Relaxed structures from a DFT study of the reaction O-H* + SiCl4 → O-SiCl3* + HCl (first ligand exchange) on hydroxylated anatase TiO2(001), with 4.7 terminal OH per nm²

They can include metastable forms and reference structures, such as a clean host or a free molecule. Learned potentials proposed many of the starting structures, and made any amorphous part.

A slab (Cl3H11O78SiTi36), relaxed in r2SCAN+rVV10 with the first 63 atoms held:
129
Lattice="11.3252 0 0 0 11.3252 0 0 0 30" pbc="T T F"
H 8.209 0.358 6
H 1.219 0.565 6.51
H 5.074 3.08 6.616
O 7.602 0.597 6.709
H 11.316 2.146 6.725
O 0.296 0.587 6.818
O 3.492 0.589 6.821
H 3.692 1.567 6.768
H 7.426 2.144 6.76
O 11.254 3.138 6.787
O 4.137 3.077 6.883
O 7.269 3.125 6.881
O 0.017 5.879 7.621
O 3.733 5.895 7.627
O 7.56 5.909 7.598
O 11.28 9.149 7.622
O 3.805 9.166 7.598
O 7.571 9.197 7.658
Ti 11.31 4.165 8.206
Ti 3.755 10.856 8.22
Ti 7.536 10.867 8.233
Ti 3.772 4.221 8.28
Ti 7.527 4.213 8.252
Ti 11.322 10.812 8.269
Ti -0.001 7.499 8.414
Ti 3.772 7.538 8.405
Ti 7.549 7.511 8.417
O 5.666 11.151 8.643
O 1.909 3.917 8.657
O 9.411 4.004 8.693
O 9.453 11.131 8.65
O 5.644 4.198 8.778
O 5.663 7.532 8.775
O 9.434 7.519 8.785
O 1.884 7.566 8.78
O 1.871 10.9 8.752
O 3.765 3.738 10.233
O 7.541 3.722 10.218
O 11.323 3.737 10.187
O 7.551 11.246 10.197
O 11.315 11.25 10.237
O 3.781 11.277 10.204
O 3.774 7.502 10.328
O 7.546 7.479 10.333
O 11.324 7.494 10.337
Ti 1.874 3.714 10.639
Ti 9.431 3.734 10.633
Ti 5.655 11.305 10.639
Ti 9.438 11.298 10.65
Ti 5.659 3.75 10.664
Ti 1.887 7.501 10.727
Ti 5.658 7.518 10.728
Ti 9.437 7.509 10.728
Ti 1.89 11.271 10.658
O 1.876 1.839 11.058
O 5.665 1.846 11.059
O 9.434 1.844 11.06
O 1.883 5.615 11.093
O 5.657 5.631 11.125
O 9.435 5.617 11.103
O 1.894 9.389 11.119
O 5.66 9.404 11.093
O 9.427 9.398 11.096
O 5.631 11.295 12.616
O 9.446 11.289 12.62
O 1.879 3.728 12.674
O 5.659 3.728 12.69
O 9.431 3.725 12.68
O 1.882 7.511 12.67
O 5.664 7.518 12.7
O 9.428 7.506 12.695
O 1.888 11.294 12.658
Ti 1.883 9.415 13.039
Ti 5.648 9.414 13.027
Ti 9.436 9.409 13.026
Ti 5.649 1.838 13.094
Ti 9.425 1.847 13.083
Ti 1.884 1.864 13.105
Ti 1.883 5.616 13.102
Ti 5.669 5.59 13.122
Ti 9.434 5.586 13.127
O 3.766 9.416 13.431
O 11.321 9.402 13.428
O 7.543 9.456 13.408
O 7.544 1.827 13.488
O 11.322 1.821 13.525
O 3.786 5.63 13.538
O 3.759 1.844 13.551
O 7.543 5.638 13.568
O 11.317 5.611 13.552
O 5.673 1.518 15.018
O 9.424 1.537 15.018
O 1.899 6.026 14.996
O 1.88 9.368 14.994
O 5.657 9.434 14.971
O 9.429 9.417 14.972
O 1.859 1.696 15.096
O 5.653 5.725 15.139
O 9.435 5.758 15.112
Ti 7.542 9.412 15.319
Ti 11.317 9.389 15.347
Ti 3.768 9.413 15.354
Ti 3.777 1.418 15.533
Ti 7.546 1.361 15.465
Ti 11.322 1.402 15.486
Ti 0.015 6.067 15.527
Ti 3.777 6.081 15.499
Ti 7.556 6.029 15.56
O 7.535 7.726 16.039
O 3.831 7.757 16.124
O 11.273 7.763 16.145
O 3.738 11.041 16.144
O 7.545 11.015 16.149
O 0.005 11.054 16.108
O 7.569 2.498 16.846
O 3.92 2.465 16.936
O 11.071 2.525 16.93
O 0.311 5.025 16.932
O 3.408 4.981 16.927
H 3.788 3.452 17.017
H 0.132 4.042 16.997
H 2.472 5 17.202
O 7.578 5.22 17.189
H 10.196 2.528 17.347
H 6.787 2.706 17.379
Si 7.577 5.138 18.782
Cl 5.996 3.99 19.366
Cl 9.289 4.272 19.447
Cl 7.398 6.978 19.604

A slab (Cl3H11O78SiTi36), relaxed in r2SCAN+rVV10 with the first 63 atoms held:
129
Lattice="11.3252 0 0 0 11.3252 0 0 0 30" pbc="T T F"
H 8.209 0.358 6
H 1.219 0.565 6.51
H 5.074 3.08 6.616
O 7.602 0.597 6.709
H 11.316 2.146 6.725
O 0.296 0.587 6.818
O 3.492 0.589 6.821
H 3.692 1.567 6.768
H 7.426 2.144 6.76
O 11.254 3.138 6.788
O 4.137 3.077 6.883
O 7.269 3.125 6.881
O 0.017 5.879 7.621
O 3.733 5.895 7.627
O 7.56 5.909 7.598
O 11.28 9.149 7.622
O 3.805 9.166 7.598
O 7.571 9.197 7.658
Ti 11.31 4.165 8.206
Ti 3.755 10.856 8.22
Ti 7.536 10.867 8.233
Ti 3.772 4.221 8.28
Ti 7.527 4.213 8.252
Ti 11.322 10.812 8.269
Ti -0.001 7.499 8.414
Ti 3.772 7.538 8.405
Ti 7.549 7.511 8.417
O 9.453 11.131 8.65
O 5.666 11.151 8.643
O 1.91 3.917 8.657
O 9.411 4.004 8.693
O 5.644 4.198 8.778
O 5.663 7.532 8.775
O 9.434 7.519 8.785
O 1.884 7.566 8.78
O 1.871 10.9 8.752
O 3.765 3.738 10.233
O 7.541 3.722 10.218
O 11.323 3.737 10.187
O 7.551 11.246 10.197
O 11.315 11.25 10.237
O 3.781 11.277 10.204
O 3.774 7.502 10.328
O 7.546 7.479 10.333
O 11.324 7.494 10.337
Ti 1.874 3.714 10.639
Ti 9.431 3.734 10.633
Ti 5.655 11.305 10.639
Ti 9.438 11.298 10.65
Ti 5.659 3.75 10.664
Ti 1.887 7.501 10.727
Ti 5.658 7.518 10.728
Ti 9.437 7.51 10.728
Ti 1.89 11.271 10.658
O 1.876 1.839 11.058
O 5.665 1.846 11.06
O 9.434 1.844 11.06
O 1.883 5.615 11.093
O 5.657 5.632 11.125
O 9.435 5.617 11.103
O 1.894 9.389 11.119
O 5.66 9.404 11.093
O 9.427 9.398 11.096
O 5.65 11.295 12.632
O 9.44 11.291 12.633
O 1.879 3.711 12.671
O 5.664 3.719 12.691
O 9.43 3.714 12.681
O 1.885 7.504 12.683
O 5.65 7.523 12.681
O 9.441 7.511 12.68
O 1.889 11.288 12.65
Ti 1.885 9.406 13.039
Ti 5.653 9.418 13.026
Ti 9.438 9.411 13.025
Ti 1.885 1.854 13.098
Ti 5.653 1.859 13.095
Ti 9.443 1.86 13.096
Ti 1.882 5.601 13.118
Ti 5.651 5.614 13.125
Ti 9.44 5.601 13.118
O 3.77 9.365 13.434
O 7.546 9.36 13.416
O 11.324 9.364 13.431
O 3.773 1.798 13.539
O 7.546 1.772 13.524
O 11.322 1.793 13.541
O 7.546 5.588 13.548
O 11.322 5.573 13.546
O 3.769 5.572 13.552
O 1.881 5.971 15.025
O 5.657 5.984 15.032
O 9.435 5.962 15.027
O 1.883 9.51 14.994
O 5.661 9.489 14.976
O 9.432 9.497 14.975
O 1.886 1.727 15.084
O 5.671 1.737 15.083
O 9.423 1.731 15.08
Ti 3.772 9.43 15.349
Ti 7.546 9.409 15.324
Ti 11.32 9.43 15.346
Ti 7.545 1.441 15.488
Ti 0.001 1.454 15.53
Ti 3.766 1.455 15.529
Ti 3.767 6.107 15.518
Ti 7.547 6.094 15.498
Ti 11.322 6.104 15.517
O 3.767 7.833 16.143
O 7.554 7.814 16.127
O 11.317 7.831 16.137
O 3.798 11.126 16.122
O 7.54 11.119 16.074
O 11.301 11.125 16.122
O 0.001 5.047 16.902
O 3.762 5.047 16.9
O 7.542 5.009 16.875
H 7.553 4.044 17.036
H 3.751 4.061 17.046
O 3.787 2.485 17.059
O 11.308 2.483 17.06
H 0.008 4.064 17.059
O 7.562 2.36 17.153
H 4.233 2.126 17.839
H 10.951 2.085 17.865
Si 7.609 1.834 18.667
Cl 9.203 0.594 18.965
Cl 5.914 0.785 19.111
Cl 7.765 3.403 19.926

A slab (Cl3H11O78SiTi36), relaxed in r2SCAN+rVV10 with the first 63 atoms held:
129
Lattice="11.3252 0 0 0 11.3252 0 0 0 30" pbc="T T F"
H 8.209 0.358 6
H 1.219 0.565 6.51
H 5.074 3.08 6.616
O 7.602 0.597 6.709
H 11.316 2.146 6.725
O 0.296 0.587 6.818
O 3.492 0.589 6.821
H 3.692 1.567 6.768
H 7.426 2.144 6.76
O 11.254 3.138 6.788
O 4.137 3.077 6.883
O 7.269 3.125 6.881
O 0.017 5.879 7.621
O 3.733 5.895 7.627
O 7.56 5.909 7.598
O 11.28 9.149 7.622
O 3.805 9.166 7.598
O 7.571 9.197 7.658
Ti 11.31 4.165 8.206
Ti 3.755 10.856 8.22
Ti 7.536 10.867 8.233
Ti 3.772 4.221 8.28
Ti 7.527 4.213 8.252
Ti 11.322 10.812 8.269
Ti -0.001 7.499 8.414
Ti 3.772 7.538 8.405
Ti 7.549 7.511 8.417
O 9.453 11.131 8.65
O 5.666 11.151 8.643
O 1.91 3.917 8.657
O 9.411 4.004 8.693
O 5.644 4.198 8.778
O 5.663 7.532 8.775
O 9.434 7.519 8.785
O 1.884 7.566 8.78
O 1.871 10.9 8.752
O 3.765 3.738 10.233
O 7.541 3.722 10.218
O 11.323 3.737 10.187
O 7.551 11.246 10.197
O 11.315 11.25 10.237
O 3.781 11.277 10.204
O 3.774 7.502 10.328
O 7.546 7.479 10.333
O 11.324 7.494 10.337
Ti 1.874 3.714 10.639
Ti 9.431 3.734 10.633
Ti 5.655 11.305 10.639
Ti 9.438 11.298 10.65
Ti 5.659 3.75 10.664
Ti 1.887 7.501 10.727
Ti 5.658 7.518 10.728
Ti 9.437 7.51 10.728
Ti 1.89 11.271 10.658
O 1.876 1.839 11.058
O 5.665 1.846 11.06
O 9.434 1.844 11.06
O 1.883 5.615 11.093
O 5.657 5.632 11.125
O 9.435 5.617 11.103
O 1.894 9.389 11.119
O 5.66 9.404 11.093
O 9.427 9.398 11.096
O 5.653 11.296 12.618
O 9.446 11.291 12.633
O 1.878 3.728 12.672
O 5.666 3.729 12.693
O 9.429 3.729 12.679
O 1.895 7.505 12.679
O 5.664 7.523 12.697
O 9.414 7.507 12.688
O 1.882 11.287 12.652
Ti 1.89 9.412 13.037
Ti 5.658 9.418 13.029
Ti 9.428 9.413 13.026
Ti 5.66 1.837 13.109
Ti 1.891 1.855 13.1
Ti 9.435 1.856 13.097
Ti 1.886 5.606 13.104
Ti 5.659 5.592 13.115
Ti 9.424 5.593 13.116
O 3.772 9.436 13.431
O 11.32 9.374 13.42
O 7.545 9.457 13.425
O 0 1.821 13.514
O 3.766 1.843 13.536
O 7.558 1.835 13.532
O 3.78 5.635 13.532
O 11.313 5.622 13.548
O 7.536 5.644 13.563
O 5.665 1.529 15.017
O 9.462 1.632 15.048
O 1.898 5.916 15.031
O 1.88 9.367 14.988
O 5.661 9.425 14.982
O 9.431 9.371 14.977
O 1.864 1.65 15.06
O 5.644 5.774 15.12
O 9.42 5.787 15.089
Ti 11.32 9.342 15.327
Ti 7.544 9.429 15.342
Ti 3.771 9.423 15.351
Ti 0 1.379 15.483
Ti 3.779 1.417 15.525
Ti 7.551 1.42 15.517
Ti 0 6.021 15.515
Ti 3.777 6.085 15.501
Ti 7.551 6.063 15.539
O 7.518 7.734 16.099
O 11.302 7.721 16.132
O 3.797 7.757 16.116
O 7.58 11.033 16.146
O 11.321 11.036 16.051
O 3.741 11.035 16.151
O 3.844 2.476 16.911
O 7.535 2.501 16.883
O 0.14 4.944 16.913
H 3.82 3.468 17.009
H 7.54 3.484 17.05
O 3.557 5.026 17
O 11.308 2.285 17.126
H 0.033 3.978 17.055
O 7.551 5.056 17.087
H 2.673 5.074 17.396
H 7.183 5.415 17.901
Si 11.313 1.699 18.637
Cl 1.634 0.562 18.951
Cl 9.654 0.589 18.974
Cl 0.015 3.276 19.912
